Relaxed surfaces of RbCsLiGaAs2 (Cmce)

Miller indices refer to the conventional cell with roughly a = 12.4 Å, b = 16.0 Å, c = 6.2 Å. A slab's termination, or an adsorbate's site, needn't be the most stable one. Unless it was free, the lattice is the bulk crystal's, which may come from another functional.

A (010) slab (16 As, 8 Cs, 8 Ga, 8 Li and 8 Rb atoms), relaxed in r2SCAN+rVV10:
48
Lattice="6.2014 0 0 0 12.3759 0 0 0 30.2068" pbc="T T F"
Cs 1.732 0 7.768
Cs 1.369 6.188 7.768
Rb 4.651 3.094 8.096
Rb 4.651 9.282 8.096
As 4.881 0 9.484
As 1.55 3.094 9.495
As 4.422 6.188 9.484
As 1.55 9.282 9.495
Li 3.095 1.459 10.891
Ga 0.003 1.624 10.893
Ga 3.098 4.563 10.893
Li 0.006 4.729 10.891
Li 0.006 7.647 10.891
Ga 3.098 7.812 10.893
Ga 0.003 10.751 10.893
Li 3.095 10.917 10.891
As 1.321 0 12.297
As 4.651 3.094 12.307
As 1.78 6.188 12.297
As 4.651 9.282 12.307
Rb 1.55 3.094 13.721
Rb 1.55 9.282 13.721
Cs 4.451 0 13.924
Cs 4.851 6.188 13.924
Cs 1.35 0 16.283
Cs 1.751 6.188 16.283
Rb 4.651 3.094 16.485
Rb 4.651 9.282 16.485
As 4.422 0 17.909
As 1.55 3.094 17.899
As 4.88 6.188 17.909
As 1.55 9.282 17.899
Li 6.196 1.459 19.316
Ga 3.104 1.624 19.313
Ga 6.198 4.563 19.313
Li 3.106 4.729 19.316
Li 3.106 7.647 19.316
Ga 6.198 7.812 19.313
Ga 3.104 10.751 19.313
Li 6.196 10.917 19.316
As 1.78 0 20.722
As 4.651 3.094 20.712
As 1.321 6.188 20.722
As 4.651 9.282 20.712
Rb 1.55 3.094 22.111
Rb 1.55 9.282 22.111
Cs 4.832 0 22.439
Cs 4.47 6.188 22.439

A (110) slab (16 As, 8 Cs, 8 Ga, 8 Li and 8 Rb atoms), relaxed in r2SCAN+rVV10:
48
Lattice="6.2014 0 0 0 10.1382 0 0 0 34.6225" pbc="T T F"
Cs 1.715 8.045 7.578
As 4.651 2.906 8.079
Rb 1.559 3.992 8.441
Li 3.217 0.906 8.757
Ga 5.852 1.05 8.822
As 4.859 8.97 8.931
Rb 4.669 5.892 10.367
As 1.368 0.999 10.56
Li 3.102 9.11 10.934
Ga 0.023 9.016 11.058
As 1.568 7.029 11.318
Cs 4.437 2.304 11.717
Cs 1.356 3.99 12.973
As 4.681 9.287 13.09
Ga 3.12 7.277 13.389
Li 0.008 7.179 13.529
Rb 1.574 0.265 13.959
As 4.439 5.22 13.955
As 1.791 7.426 15.546
Rb 4.666 2.252 15.675
Li 0.014 5.45 15.963
Ga 3.116 5.358 16.093
As 1.564 3.349 16.477
Cs 4.866 8.681 16.54
Cs 1.765 0.265 18.082
As 4.665 5.596 18.145
Ga 0.016 3.588 18.53
Li 3.115 3.496 18.659
Rb 1.566 6.694 18.948
As 4.892 1.52 19.076
As 1.338 3.725 20.667
Rb 4.675 8.681 20.664
Li 3.109 1.766 21.094
Ga 0.019 1.669 21.233
As 1.581 9.797 21.533
Cs 4.457 4.956 21.65
Cs 1.336 6.642 22.906
As 4.668 1.917 23.304
Ga 3.124 10.068 23.564
Li 0.002 9.974 23.688
As 4.468 7.947 24.062
Rb 1.569 3.054 24.255
As 1.759 10.114 25.691
Ga 2.751 7.896 25.801
Li 0.116 8.039 25.865
Rb 4.66 4.954 26.182
As 1.55 6.04 26.544
Cs 4.816 0.901 27.044

A (010) slab (24 As, 12 Cs, 12 Ga, 12 Li and 12 Rb atoms), relaxed in r2SCAN+rVV10 with the first 24 atoms held:
72
Lattice="6.2014 0 0 0 12.3759 0 0 0 38.2375" pbc="T T F"
Cs 1.36 0 16.221
Cs 1.741 6.188 16.221
Rb 4.651 3.094 16.352
Rb 4.651 9.282 16.352
As 1.55 3.094 17.725
As 1.55 9.282 17.725
As 4.438 0 17.756
As 4.865 6.188 17.756
Li 0 1.463 19.119
Ga 3.101 1.629 19.119
Ga 0 4.559 19.119
Li 3.101 4.725 19.119
Li 3.101 7.651 19.119
Ga 0 7.817 19.119
Ga 3.101 10.747 19.119
Li 0 10.913 19.119
As 1.764 0 20.481
As 4.651 3.094 20.513
As 1.337 6.188 20.481
As 4.651 9.282 20.513
Rb 1.55 3.094 21.885
Rb 1.55 9.282 21.885
Cs 4.842 0 22.017
Cs 4.46 6.188 22.017
Cs 1.733 0 7.667
Cs 1.367 6.188 7.667
Rb 4.651 3.094 7.994
Rb 4.651 9.282 7.994
As 4.883 0 9.383
As 1.55 3.094 9.391
As 4.419 6.188 9.383
As 1.55 9.282 9.391
Li 3.096 1.46 10.789
Ga 0.004 1.625 10.793
Ga 3.097 4.563 10.793
Li 0.005 4.728 10.789
Li 0.005 7.648 10.789
Ga 3.097 7.812 10.793
Ga 0.004 10.751 10.793
Li 3.096 10.916 10.789
As 1.322 0 12.198
As 4.651 3.094 12.206
As 1.779 6.188 12.198
As 4.651 9.282 12.206
Rb 1.55 3.094 13.619
Rb 1.55 9.282 13.619
Cs 4.453 0 13.815
Cs 4.849 6.188 13.815
Cs 1.749 0 24.423
Cs 1.352 6.188 24.423
Rb 4.651 3.094 24.619
Rb 4.651 9.282 24.619
As 4.88 0 26.04
As 1.55 3.094 26.031
As 4.423 6.188 26.04
As 1.55 9.282 26.031
Li 3.106 1.46 27.449
Ga 6.197 1.625 27.445
Ga 3.105 4.563 27.445
Li 6.197 4.728 27.449
Li 6.197 7.648 27.449
Ga 3.105 7.812 27.445
Ga 6.197 10.751 27.445
Li 3.106 10.916 27.449
As 4.651 3.094 28.846
As 4.651 9.282 28.846
As 1.319 0 28.854
As 1.782 6.188 28.854
Rb 1.55 3.094 30.243
Rb 1.55 9.282 30.243
Cs 4.468 0 30.571
Cs 4.834 6.188 30.571
